Relaxed structures from a DFT study of these cases:
- tetrakis(dimethylamido)hafnium adsorbed on a full inhibitor layer of methanethiol (bound by MeSH + OH* → CH3S* + H2O; 3.3 per nm²) on amorphous HfO2 with 6.7 OH per nm²
- the reaction O-H* + Hf(NMe2)4 → O-Hf(NMe2)3* + HNMe2 (Hf(NMe2)4 = tetrakis(dimethylamido)hafnium) at a full inhibitor layer of methanethiol (bound by MeSH + OH* → CH3S* + H2O; 3.3 per nm²) on amorphous HfO2 with 6.7 OH per nm²
- the reaction Hf(NMe2)4 → HfC8H24N4(H)* (in which the surface's O-H bond parts, with what it took from the surface in brackets; Hf(NMe2)4 = tetrakis(dimethylamido)hafnium) at a full inhibitor layer of methanethiol (bound by MeSH + OH* → CH3S* + H2O; 3.3 per nm²) on amorphous HfO2 with 6.7 OH per nm²
- the reaction [CH3S]* + Hf(NMe2)4 → NMe2* + [CH3S]Hf(NMe2)3 (Hf(NMe2)4 = tetrakis(dimethylamido)hafnium) at a full inhibitor layer of methanethiol (bound by MeSH + OH* → CH3S* + H2O; 3.3 per nm²) on amorphous HfO2 with 6.7 OH per nm²
- tetrakis(dimethylamido)hafnium adsorbed on a full inhibitor layer of methanethiol (bound by MeSH + OH* → CH3S* + H2O; 3.3 per nm²), less one molecule per cell, on amorphous HfO2 with 6.7 OH per nm²
- the reaction O-H* + Hf(NMe2)4 → O-Hf(NMe2)3* + HNMe2 (Hf(NMe2)4 = tetrakis(dimethylamido)hafnium) at a full inhibitor layer of methanethiol (bound by MeSH + OH* → CH3S* + H2O; 3.3 per nm²), less one molecule per cell, on amorphous HfO2 with 6.7 OH per nm²
- the reaction [CH3S]* + Hf(NMe2)4 → NMe2* + [CH3S]Hf(NMe2)3 (Hf(NMe2)4 = tetrakis(dimethylamido)hafnium) at a full inhibitor layer of methanethiol (bound by MeSH + OH* → CH3S* + H2O; 3.3 per nm²), less one molecule per cell, on amorphous HfO2 with 6.7 OH per nm²
- the reaction Hf(NMe2)4 → HfC8H24N4(H)* (in which the surface's O-H bond parts, with what it took from the surface in brackets; Hf(NMe2)4 = tetrakis(dimethylamido)hafnium) at a full inhibitor layer of methanethiol (bound by MeSH + OH* → CH3S* + H2O; 3.3 per nm²), less one molecule per cell, on amorphous HfO2 with 6.7 OH per nm²

They can include metastable forms and reference structures, such as a clean host or a free molecule. Learned potentials proposed many of the starting structures, and made any amorphous part.

A slab (C12H46Hf29N4O59S4), relaxed in r2SCAN+rVV10 with the first 49 atoms held:
154
Lattice="11.0452 0 0 -0.3012 10.8186 0 0 0 32.5" pbc="T T F"
H 3.936 6.808 6
O 4.147 7.473 6.655
H 0.503 1.544 7.021
H 2.618 3.776 7.005
O 1.034 0.885 7.479
O 1.971 3.436 7.627
H 6.892 8.544 7.691
O 1.544 9.102 7.869
O 9.528 8.735 8.066
Hf 3.057 7.979 8.209
H 4.377 10.627 8.22
O 2.018 6.307 8.3
O 4.565 9.685 8.312
O 6.901 8.257 8.61
Hf -0.088 9.996 8.559
O 10.165 4.413 8.75
Hf 2.333 1.742 8.914
O 4.261 1.958 8.916
Hf 1.026 4.792 8.981
H 6.879 6.044 8.958
O 9.872 0.572 9.287
O 6.962 5.309 9.578
O 7.571 2.533 9.751
Hf 8.725 8.243 9.782
O 1.72 0.124 9.932
Hf 5.617 9.168 10.042
O 1.548 3.061 10.13
Hf 8.717 4.309 10.109
O 3.958 7.954 10.117
Hf 5.618 2.347 10.356
O 9.403 6.454 10.389
O 10.53 9.066 10.431
O 5.564 0.263 10.567
Hf 8.797 1.012 10.78
O 7.66 9.826 10.836
O 0.983 5.385 10.872
O 5.046 4.194 10.951
O 6.887 7.56 10.973
O 9.74 2.813 11.216
Hf 6.206 5.764 11.69
O 1.466 8.172 11.661
Hf 0.733 10.249 11.7
Hf -0.152 6.857 11.828
Hf 0.517 3.438 11.92
O 7.726 4.499 11.956
O 4.279 2.079 12.061
O 6.846 1.814 12.203
Hf 3.387 7.977 12.179
O 5.192 9.052 12.168
O 9.972 0.181 12.259
O 1.006 1.491 12.359
O 4.199 6.16 12.358
O 10.273 5.039 12.607
O 2.807 10.189 12.6
Hf 5.126 0.317 12.687
Hf 7.384 8.704 12.736
Hf 4.047 3.983 12.823
O 9.404 8.121 12.81
O 2.046 4.086 13.122
O 6.839 6.856 13.397
O 6.678 10.441 13.521
Hf 7.416 3.172 13.577
O 5.809 4.367 13.627
O 0.444 9.901 13.726
O 0.385 6.848 13.922
Hf 10.779 1.064 13.991
O -0.04 3.151 14.209
O 8.852 1.776 14.298
O 3.05 8.09 14.284
O 3.804 2.729 14.515
Hf 10.284 5.143 14.59
O 4.443 0.117 14.669
O 8.285 4.73 14.847
Hf 10.152 8.589 14.755
Hf 2.24 10.075 14.763
O 7.881 8.683 14.93
O 6.483 1.88 15
Hf 1.918 3.328 15.043
H 4.849 7.23 15.002
Hf 7.885 0.217 15.148
O 1.559 1.208 15.077
O 3.325 5.207 15.072
Hf 7.486 6.631 15.282
O 9.583 10.511 15.349
Hf 1.939 6.804 15.449
O 9.516 6.821 15.643
O 5.399 6.851 15.712
O 0.834 4.988 15.835
O 0.937 8.601 15.85
Hf 4.687 1.729 15.963
H 6.472 3.586 16.629
O 5.532 3.516 16.827
Hf 4.375 5.333 16.771
O 3.063 3.133 16.862
O 2.931 6.642 17.187
S 2.977 10.674 17.291
S 6.725 0.417 17.413
H 5.624 8.942 17.452
H 1.438 1.401 17.649
H 2.824 3.146 17.8
H 8.905 4.759 17.794
S 6.899 6.108 17.777
H 0.626 10.536 17.759
C 1.713 0.421 18.031
H 10.83 6.248 18.246
C 6.12 9.603 18.161
H 7.517 3.849 18.435
C 8.014 4.818 18.418
H 0.671 8.488 18.477
H 7.064 9.162 18.475
H 2.091 6.702 18.612
H 0.63 4.891 19.011
H 5.472 9.75 19.021
H 1.818 0.456 19.115
C 0.297 5.92 19.157
S 3.769 4.723 19.327
H 5.442 2.996 19.436
H 8.308 5.076 19.435
N 1.457 6.785 19.441
C 1.043 8.2 19.465
H 1.901 8.831 19.701
H 4.162 7.809 19.945
H 10.636 5.963 19.99
C 5.048 3.725 20.144
H 0.271 8.347 20.22
H 5.851 4.375 20.491
H 5.791 7.541 20.531
H 1.789 3.077 20.558
C 4.783 7.84 20.853
H 4.604 3.213 20.997
H 4.826 8.89 21.185
Hf 2.551 6.069 21.303
C 1.745 3.036 21.648
H 0.718 2.77 21.943
N 4.252 6.967 21.88
H 2.395 2.21 21.976
N 2.154 4.298 22.226
H 10.182 7.334 22.283
H 0.763 9.245 22.439
H 10.813 5.69 22.525
N 1.251 7.176 22.466
H 2.48 8.862 22.677
C -0.088 6.739 22.798
H 6.06 6.667 22.925
C 1.464 8.536 22.912
C 5.022 6.985 23.097
H 5.061 7.993 23.538
C 2.145 4.233 23.675
H 4.585 6.313 23.838
H 10.757 6.834 23.877
H 1.319 8.631 23.999
H 2.876 3.503 24.053
H 1.157 3.934 24.059
H 2.38 5.208 24.108

A slab (C4H22Hf28O59S4), relaxed in r2SCAN+rVV10 with the first 49 atoms held:
117
Lattice="11.0452 0 0 -0.3012 10.8186 0 0 0 27.5" pbc="T T F"
H 3.936 6.808 6
O 4.147 7.473 6.655
H 0.503 1.544 7.021
H 2.618 3.776 7.005
O 1.034 0.885 7.479
O 1.971 3.436 7.627
H 6.892 8.544 7.691
O 1.544 9.102 7.869
O 9.528 8.735 8.066
Hf 3.057 7.979 8.209
H 4.377 10.627 8.22
O 2.018 6.307 8.3
O 4.565 9.685 8.312
O 6.901 8.257 8.61
Hf -0.088 9.996 8.559
O 10.165 4.413 8.75
Hf 2.333 1.742 8.914
O 4.261 1.958 8.916
Hf 1.026 4.792 8.981
H 6.879 6.044 8.958
O 9.872 0.572 9.287
O 6.962 5.309 9.578
O 7.571 2.533 9.751
Hf 8.725 8.243 9.782
O 1.72 0.124 9.932
Hf 5.617 9.168 10.042
O 1.548 3.061 10.13
Hf 8.717 4.309 10.109
O 3.958 7.954 10.117
Hf 5.618 2.347 10.356
O 9.403 6.454 10.389
O 10.53 9.066 10.431
O 5.564 0.263 10.567
Hf 8.797 1.012 10.78
O 7.66 9.826 10.836
O 0.983 5.385 10.872
O 5.046 4.194 10.951
O 6.887 7.56 10.973
O 9.74 2.813 11.215
Hf 6.206 5.764 11.69
O 1.466 8.172 11.661
Hf 0.733 10.249 11.7
Hf -0.152 6.857 11.828
Hf 0.517 3.438 11.92
O 7.726 4.499 11.956
O 4.279 2.079 12.061
O 6.846 1.814 12.203
Hf 3.387 7.977 12.179
O 5.192 9.052 12.168
O 9.969 0.188 12.259
O 1.005 1.499 12.358
O 4.178 6.151 12.358
O 10.28 5.032 12.612
O 2.802 10.185 12.59
Hf 5.131 0.316 12.68
Hf 7.379 8.716 12.736
Hf 4.024 3.962 12.8
O 9.397 8.117 12.798
O 2.04 4.133 13.184
O 6.826 6.869 13.395
O 6.659 10.449 13.542
Hf 7.379 3.185 13.599
O 5.776 4.395 13.61
O 0.424 9.891 13.711
O 0.399 6.846 13.909
Hf 10.776 1.07 13.991
O 8.839 1.794 14.279
O -0.025 3.14 14.262
O 3.035 8.064 14.265
O 3.797 2.779 14.533
O 4.42 0.164 14.643
Hf 10.279 5.123 14.595
Hf 10.131 8.61 14.744
Hf 2.225 10.09 14.739
O 8.277 4.735 14.834
O 7.895 8.702 14.913
O 6.465 1.934 15.048
O 1.574 1.158 15.052
Hf 1.934 3.317 15.142
H 4.875 7.499 15.138
Hf 7.878 0.257 15.154
Hf 7.501 6.656 15.267
O 9.572 10.535 15.346
O 3.288 5.213 15.431
Hf 1.88 6.831 15.413
O 9.517 6.829 15.6
O 5.462 7.076 15.792
O 0.91 8.597 15.836
O 0.818 5.024 15.858
Hf 4.631 1.714 15.999
H 6.313 3.6 16.818
O 2.866 2.658 16.922
O 5.349 3.616 16.852
Hf 4.509 5.55 16.923
O 3.039 7.11 17.159
S 3.113 10.401 17.209
S 6.746 0.515 17.414
H 8.299 4.063 17.519
H 3.159 8.03 17.46
H 1.364 0.756 17.655
H 2.974 3.207 17.735
H 5.846 9.005 17.717
S 6.999 6.103 17.763
H 1.006 9.882 18.215
C 1.612 10.784 18.162
C 6.294 9.774 18.342
C 7.963 4.679 18.355
H 7.282 9.457 18.67
H 8.836 5.051 18.888
H 1.434 5.74 18.947
H 7.346 4.087 19.03
S 3.633 4.726 19.134
H 2.198 0.292 19.16
H 5.658 9.952 19.206
C 2.227 5.742 19.692
H 2.546 6.767 19.871
H 1.858 5.313 20.621

A slab (C4H22Hf28O59S4), relaxed in r2SCAN+rVV10 with the first 49 atoms held:
117
Lattice="11.0452 0 0 -0.3012 10.8186 0 0 0 27.5" pbc="T T F"
H 3.936 6.808 6
O 4.147 7.473 6.655
H 0.503 1.544 7.021
H 2.618 3.776 7.005
O 1.034 0.885 7.479
O 1.971 3.436 7.627
H 6.892 8.544 7.691
O 1.544 9.102 7.869
O 9.528 8.735 8.066
Hf 3.057 7.979 8.209
H 4.377 10.627 8.22
O 2.018 6.307 8.3
O 4.565 9.685 8.312
O 6.901 8.257 8.61
Hf -0.088 9.996 8.559
O 10.165 4.413 8.75
Hf 2.333 1.742 8.914
O 4.261 1.958 8.916
Hf 1.026 4.792 8.981
H 6.879 6.044 8.958
O 9.872 0.572 9.287
O 6.962 5.309 9.578
O 7.571 2.533 9.751
Hf 8.725 8.243 9.782
O 1.72 0.124 9.932
Hf 5.617 9.168 10.042
O 1.548 3.061 10.13
Hf 8.717 4.309 10.109
O 3.958 7.954 10.117
Hf 5.618 2.347 10.356
O 9.403 6.454 10.389
O 10.53 9.066 10.431
O 5.564 0.263 10.567
Hf 8.797 1.012 10.78
O 7.66 9.826 10.836
O 0.983 5.385 10.872
O 5.046 4.194 10.951
O 6.887 7.56 10.973
O 9.74 2.813 11.215
Hf 6.206 5.764 11.69
O 1.466 8.172 11.661
Hf 0.733 10.249 11.7
Hf -0.152 6.857 11.828
Hf 0.517 3.438 11.92
O 7.726 4.499 11.956
O 4.279 2.079 12.061
O 6.846 1.814 12.203
Hf 3.387 7.977 12.179
O 5.192 9.052 12.168
O 9.969 0.187 12.259
O 1.006 1.499 12.358
O 4.177 6.151 12.358
O 10.281 5.031 12.611
O 2.803 10.186 12.59
Hf 5.13 0.316 12.681
Hf 7.378 8.715 12.736
Hf 4.024 3.962 12.799
O 9.398 8.118 12.797
O 2.04 4.133 13.184
O 6.823 6.87 13.394
O 6.659 10.448 13.542
Hf 7.378 3.185 13.6
O 5.775 4.396 13.609
O 0.423 9.891 13.71
O 0.399 6.846 13.909
Hf 10.776 1.07 13.991
O 8.839 1.796 14.28
O -0.025 3.139 14.263
O 3.035 8.063 14.264
O 3.797 2.78 14.534
O 4.419 0.163 14.643
Hf 10.279 5.123 14.594
Hf 10.131 8.609 14.744
Hf 2.224 10.091 14.74
O 8.277 4.735 14.832
O 7.896 8.701 14.913
O 6.464 1.936 15.048
O 1.574 1.157 15.052
Hf 1.934 3.318 15.143
H 4.876 7.494 15.137
Hf 7.879 0.258 15.154
Hf 7.502 6.655 15.266
O 9.571 10.534 15.346
O 3.288 5.211 15.434
Hf 1.881 6.83 15.413
O 9.517 6.828 15.6
O 5.462 7.074 15.793
O 0.909 8.596 15.836
O 0.817 5.025 15.857
Hf 4.632 1.714 15.998
H 6.309 3.599 16.849
O 2.865 2.658 16.922
O 5.345 3.613 16.858
Hf 4.509 5.551 16.925
O 3.038 7.11 17.161
S 3.112 10.4 17.208
S 6.749 0.508 17.415
H 8.271 4.035 17.49
H 3.158 8.03 17.46
H 1.397 0.791 17.703
H 2.972 3.207 17.736
H 5.831 8.997 17.666
S 7.007 6.096 17.762
H 0.981 9.89 18.165
C 1.615 10.775 18.168
C 7.977 4.666 18.331
C 6.294 9.744 18.306
H 7.283 9.409 18.61
H 8.876 5.033 18.822
H 7.381 4.091 19.039
H 1.478 5.811 18.985
S 3.646 4.723 19.138
H 2.201 0.217 19.186
H 5.672 9.904 19.183
C 2.267 5.754 19.733
H 2.616 6.758 19.964
H 1.876 5.294 20.64

A slab (C12H46Hf29N4O59S4), relaxed in r2SCAN+rVV10 with the first 49 atoms held:
154
Lattice="11.0452 0 0 -0.3012 10.8186 0 0 0 32.5" pbc="T T F"
H 3.936 6.808 6
O 4.147 7.473 6.655
H 0.503 1.544 7.021
H 2.618 3.776 7.005
O 1.034 0.885 7.479
O 1.971 3.436 7.627
H 6.892 8.544 7.691
O 1.544 9.102 7.869
O 9.528 8.735 8.066
Hf 3.057 7.979 8.209
H 4.377 10.627 8.22
O 2.018 6.307 8.3
O 4.565 9.685 8.312
O 6.901 8.257 8.61
Hf -0.088 9.996 8.559
O 10.165 4.413 8.75
Hf 2.333 1.742 8.914
O 4.261 1.958 8.916
Hf 1.026 4.792 8.981
H 6.879 6.044 8.958
O 9.872 0.572 9.287
O 6.962 5.309 9.578
O 7.571 2.533 9.751
Hf 8.725 8.243 9.782
O 1.72 0.124 9.932
Hf 5.617 9.168 10.042
O 1.548 3.061 10.13
Hf 8.717 4.309 10.109
O 3.958 7.954 10.117
Hf 5.618 2.347 10.356
O 9.403 6.454 10.389
O 10.53 9.066 10.431
O 5.564 0.263 10.567
Hf 8.797 1.012 10.78
O 7.66 9.826 10.836
O 0.983 5.385 10.872
O 5.046 4.194 10.951
O 6.887 7.56 10.973
O 9.74 2.813 11.216
Hf 6.206 5.764 11.69
O 1.466 8.172 11.661
Hf 0.733 10.249 11.7
Hf -0.152 6.857 11.828
Hf 0.517 3.438 11.92
O 7.726 4.499 11.956
O 4.279 2.079 12.061
O 6.846 1.814 12.203
Hf 3.387 7.977 12.179
O 5.192 9.052 12.168
O 9.973 0.192 12.259
O 1.014 1.501 12.365
O 4.18 6.149 12.36
O 10.276 5.03 12.607
O 2.804 10.185 12.593
Hf 5.135 0.315 12.679
Hf 7.379 8.714 12.735
Hf 4.027 3.962 12.802
O 9.394 8.117 12.8
O 2.042 4.132 13.182
O 6.816 6.872 13.393
O 6.666 10.452 13.533
Hf 7.39 3.184 13.59
O 5.78 4.383 13.61
O 0.426 9.895 13.709
O 0.387 6.847 13.911
Hf 10.788 1.074 13.997
O 8.848 1.795 14.287
O -0.021 3.147 14.257
O 3.027 8.058 14.258
O 3.793 2.779 14.546
O 4.427 0.164 14.642
Hf 10.262 5.133 14.592
Hf 10.139 8.606 14.749
Hf 2.227 10.081 14.735
O 8.262 4.737 14.842
O 7.886 8.709 14.918
O 6.474 1.919 15.032
Hf 7.889 0.249 15.15
O 1.565 1.154 15.087
Hf 1.931 3.351 15.146
H 4.839 7.413 15.136
Hf 7.482 6.664 15.27
O 3.234 5.185 15.439
Hf 1.891 6.809 15.419
O 9.58 10.533 15.354
O 9.505 6.833 15.61
O 5.437 7.011 15.792
O 0.911 8.603 15.832
O 0.775 5.027 15.871
Hf 4.654 1.72 15.983
H 6.372 3.616 16.615
O 5.425 3.599 16.794
O 2.954 2.776 16.934
Hf 4.508 5.484 16.982
O 3.04 7.119 17.136
S 3.19 10.349 17.184
H 10.849 1.679 17.277
H 10.48 3.419 17.34
S 6.799 0.522 17.437
H 8.144 4.019 17.417
H 3.223 8.054 17.351
H 1.304 0.369 17.736
H 5.877 9.008 17.683
H 2.484 2.62 17.772
S 6.997 6.128 17.756
C 10.523 2.498 17.922
H 0.285 6.874 18.127
C 1.698 10.498 18.206
H 9.531 2.249 18.298
C 8.001 4.705 18.253
H 1.233 9.516 18.26
C 6.369 9.747 18.313
H 8.977 5.076 18.571
H 7.366 9.399 18.578
N 4.082 5.178 18.976
H 1.4 5.823 19.014
H 4.311 3.085 19.07
H 7.517 4.186 19.078
C 0.661 6.626 19.131
H 9.212 7.527 19.117
H 2.259 0.038 19.199
H 5.78 9.897 19.215
S 0.702 2.665 19.276
H 3.999 7.252 19.368
H 1.194 7.507 19.516
C 4.225 3.949 19.728
C 4.083 6.298 19.893
N 10.615 6.234 20.011
C 9.603 7.262 20.109
H 3.365 3.787 20.399
H 5.127 3.975 20.365
H 8.784 1.964 20.497
H 5.013 6.327 20.486
H 3.246 6.239 20.603
H 10.008 8.179 20.56
H 8.758 6.923 20.714
Hf 10.796 4.387 20.779
H 7.266 2.776 20.915
C 8.286 2.558 21.267
N 9.029 3.768 21.545
H 8.191 1.929 22.164
N 1.06 4.554 22.309
H 7.412 4.933 22.264
H 1.585 6.579 22.276
C 8.405 4.573 22.576
H 0.667 2.515 22.682
H 9.016 5.454 22.805
H 2.844 5.508 22.916
C 1.759 5.684 22.875
C 1.226 3.355 23.112
H 2.28 3.049 23.161
H 8.276 4.011 23.512
H 1.423 5.888 23.902
H 0.869 3.501 24.142

A slab (C5H25Hf28NO59S3), relaxed in r2SCAN+rVV10 with the first 49 atoms held:
121
Lattice="11.0452 0 0 -0.3012 10.8186 0 0 0 32.5" pbc="T T F"
H 3.936 6.808 6
O 4.147 7.473 6.655
H 0.503 1.544 7.021
H 2.618 3.776 7.005
O 1.034 0.885 7.479
O 1.971 3.436 7.627
H 6.892 8.544 7.691
O 1.544 9.102 7.869
O 9.528 8.735 8.066
Hf 3.057 7.979 8.209
H 4.377 10.627 8.22
O 2.018 6.307 8.3
O 4.565 9.685 8.312
O 6.901 8.257 8.61
Hf -0.088 9.996 8.559
O 10.165 4.413 8.75
Hf 2.333 1.742 8.914
O 4.261 1.958 8.916
Hf 1.026 4.792 8.981
H 6.879 6.044 8.958
O 9.872 0.572 9.287
O 6.962 5.309 9.578
O 7.571 2.533 9.751
Hf 8.725 8.243 9.782
O 1.72 0.124 9.932
Hf 5.617 9.168 10.042
O 1.548 3.061 10.13
Hf 8.717 4.309 10.109
O 3.958 7.954 10.117
Hf 5.618 2.347 10.356
O 9.403 6.454 10.389
O 10.53 9.066 10.431
O 5.564 0.263 10.567
Hf 8.797 1.012 10.78
O 7.66 9.826 10.836
O 0.983 5.385 10.872
O 5.046 4.194 10.951
O 6.887 7.56 10.973
O 9.74 2.813 11.216
Hf 6.206 5.764 11.69
O 1.466 8.172 11.661
Hf 0.733 10.249 11.7
Hf -0.152 6.857 11.828
Hf 0.517 3.438 11.92
O 7.726 4.499 11.956
O 4.279 2.079 12.061
O 6.846 1.814 12.203
Hf 3.387 7.977 12.179
O 5.192 9.052 12.168
O 9.972 0.19 12.259
O 1.008 1.501 12.362
O 4.18 6.153 12.361
O 10.279 5.032 12.614
O 2.802 10.186 12.59
Hf 5.129 0.316 12.68
Hf 7.379 8.715 12.736
Hf 4.022 3.962 12.798
O 9.398 8.119 12.798
O 2.038 4.137 13.185
O 6.826 6.868 13.396
O 6.66 10.45 13.537
Hf 7.383 3.185 13.591
O 5.776 4.39 13.608
O 0.426 9.895 13.712
O 0.393 6.848 13.912
Hf 10.779 1.072 13.994
O 8.84 1.795 14.278
O -0.026 3.141 14.265
O 3.034 8.065 14.264
O 3.791 2.772 14.521
O 4.421 0.159 14.644
Hf 10.273 5.125 14.599
Hf 10.132 8.608 14.746
Hf 2.224 10.087 14.742
O 8.267 4.735 14.841
O 7.892 8.704 14.914
O 6.466 1.929 15.037
O 1.576 1.162 15.066
Hf 1.936 3.321 15.145
Hf 7.877 0.258 15.151
H 4.88 7.487 15.151
Hf 7.491 6.663 15.271
O 9.572 10.534 15.346
O 3.276 5.206 15.438
Hf 1.885 6.827 15.412
O 9.51 6.831 15.607
O 5.467 7.067 15.805
O 0.911 8.598 15.835
O 0.809 5.027 15.862
Hf 4.624 1.716 15.99
H 6.336 3.612 16.542
O 5.4 3.614 16.775
O 2.893 2.693 16.94
Hf 4.501 5.515 16.948
O 3.034 7.105 17.158
S 3.102 10.417 17.217
S 6.742 0.505 17.416
H 8.15 3.948 17.521
H 3.148 8.021 17.47
H 1.362 0.793 17.643
H 3.098 3.39 17.629
H 5.837 8.987 17.648
S 7.01 6.089 17.783
H 0.976 9.916 18.19
C 1.593 10.812 18.151
C 8.085 4.713 18.295
C 6.283 9.737 18.297
H 9.082 5.115 18.473
H 1.709 5.638 18.586
H 7.268 9.408 18.62
N 3.614 4.745 18.689
H 2.167 0.308 19.157
H 5.331 3.628 19.209
H 7.7 4.271 19.211
H 5.642 9.889 19.163
C 2.358 5.146 19.306
C 4.403 3.985 19.655
H 1.828 4.268 19.701
H 3.845 3.106 20.013
H 2.519 5.834 20.148
H 4.652 4.592 20.536

A slab (C11H44Hf29N4O60S3), relaxed in r2SCAN+rVV10 with the first 49 atoms held:
151
Lattice="11.0452 0 0 -0.3012 10.8186 0 0 0 32.5" pbc="T T F"
H 3.936 6.808 6
O 4.147 7.473 6.655
H 0.503 1.544 7.021
H 2.618 3.776 7.005
O 1.034 0.885 7.479
O 1.971 3.436 7.627
H 6.892 8.544 7.691
O 1.544 9.102 7.869
O 9.528 8.735 8.066
Hf 3.057 7.979 8.209
H 4.377 10.627 8.22
O 2.018 6.307 8.3
O 4.565 9.685 8.312
O 6.901 8.257 8.61
Hf -0.088 9.996 8.559
O 10.165 4.413 8.75
Hf 2.333 1.742 8.914
O 4.261 1.958 8.916
Hf 1.026 4.792 8.981
H 6.879 6.044 8.958
O 9.872 0.572 9.287
O 6.962 5.309 9.578
O 7.571 2.533 9.751
Hf 8.725 8.243 9.782
O 1.72 0.124 9.932
Hf 5.617 9.168 10.042
O 1.548 3.061 10.13
Hf 8.717 4.309 10.109
O 3.958 7.954 10.117
Hf 5.618 2.347 10.356
O 9.403 6.454 10.389
O 10.53 9.066 10.431
O 5.564 0.263 10.567
Hf 8.797 1.012 10.78
O 7.66 9.826 10.836
O 0.983 5.385 10.872
O 5.046 4.194 10.951
O 6.887 7.56 10.973
O 9.74 2.813 11.216
Hf 6.206 5.764 11.69
O 1.466 8.172 11.661
Hf 0.733 10.249 11.7
Hf -0.152 6.857 11.828
Hf 0.517 3.438 11.92
O 7.726 4.499 11.956
O 4.279 2.079 12.061
O 6.846 1.814 12.203
Hf 3.387 7.977 12.179
O 5.192 9.052 12.168
O 9.974 0.19 12.258
O 1.007 1.503 12.363
O 4.185 6.155 12.366
O 10.285 5.033 12.615
O 2.802 10.191 12.589
Hf 5.13 0.315 12.68
Hf 7.384 8.711 12.737
Hf 4.026 3.962 12.803
O 9.404 8.124 12.799
O 2.041 4.133 13.184
O 6.862 6.853 13.381
O 6.662 10.447 13.535
Hf 7.389 3.184 13.596
O 5.777 4.391 13.623
O 0.426 9.894 13.715
O 0.385 6.851 13.919
Hf 10.779 1.072 13.996
O 8.843 1.79 14.276
O -0.023 3.145 14.275
O 3.028 8.075 14.253
O 3.794 2.768 14.527
O 4.423 0.162 14.645
Hf 10.273 5.123 14.599
Hf 10.126 8.6 14.749
Hf 2.224 10.099 14.742
O 8.28 4.729 14.806
O 7.896 8.705 14.918
H 4.81 7.554 14.975
Hf 7.882 0.244 15.149
O 1.577 1.168 15.063
O 6.478 1.927 15.06
Hf 1.94 3.326 15.143
Hf 7.465 6.644 15.276
O 3.31 5.226 15.398
Hf 1.89 6.83 15.41
O 9.58 10.532 15.35
O 9.489 6.821 15.621
O 5.411 7.181 15.643
O 0.915 8.594 15.839
O 0.827 5.036 15.864
Hf 4.64 1.722 15.993
H 6.315 3.653 16.63
O 5.363 3.627 16.792
Hf 4.615 5.621 16.814
O 2.887 2.701 16.932
O 6.756 5.908 17.116
O 3.078 7.122 17.129
S 3.08 10.44 17.23
H 8.96 3.747 17.264
S 6.745 0.389 17.413
H 3.18 8.047 17.422
H 5.69 8.903 17.436
H 3.057 3.298 17.697
H 9.869 8.834 17.746
H 0.723 10.365 17.694
H 7.329 5.481 17.836
H 10.091 4.97 17.867
H 10.298 7.152 18.046
C 1.869 0.064 18.141
H 1.731 1.14 18.068
C 6.235 9.542 18.129
C 9.383 4.196 18.179
H 7.213 9.11 18.343
C 10.221 8.135 18.524
H 6.962 3.154 18.69
H 9.955 3.405 18.687
H 0.191 8.453 18.8
N 8.337 4.747 19.036
H 1.638 5.849 19.011
S 3.839 4.82 19.085
H 5.672 9.641 19.055
H 1.68 10.583 19.182
C 7.456 3.678 19.516
H 8.805 10.161 19.535
C 2.475 5.853 19.708
N 9.323 8.108 19.658
H 2.801 6.881 19.861
H 6.155 7.2 19.894
H 8.015 2.914 20.078
H 6.672 4.084 20.157
C 9.173 9.417 20.258
Hf 8.756 6.3 20.392
H 10.134 9.796 20.642
H 2.152 5.434 20.659
C 6.015 7.148 20.983
H 8.467 9.376 21.091
H 5.148 6.495 21.15
H 9.875 3.648 21.298
H 5.759 8.162 21.328
N 10.226 5.694 21.636
N 7.208 6.641 21.634
H 0.509 4.045 21.683
C 10.508 4.3 21.908
H 10.792 7.629 22.219
H 1.055 6.44 22.292
C -0.022 6.586 22.452
H 10.329 4.047 22.963
C 7.049 6.514 23.063
H 6.242 5.811 23.318
H 7.973 6.148 23.513
H 10.83 6.428 23.523
H 6.797 7.478 23.531
